Relaxed crystal structures

LaMnSbO6 (P312), relaxed in HSE06:
{"group": "P312", "cell": {"a": 5.112, "c": 5.215}, "sites": [["La", "1a", 0, 0, 0], ["Mn", "1d", "1/3", "2/3", 0.5], ["Sb", "1f", "2/3", "1/3", 0.5], ["O", "6l", 0.0114, 0.3794, 0.294]]}
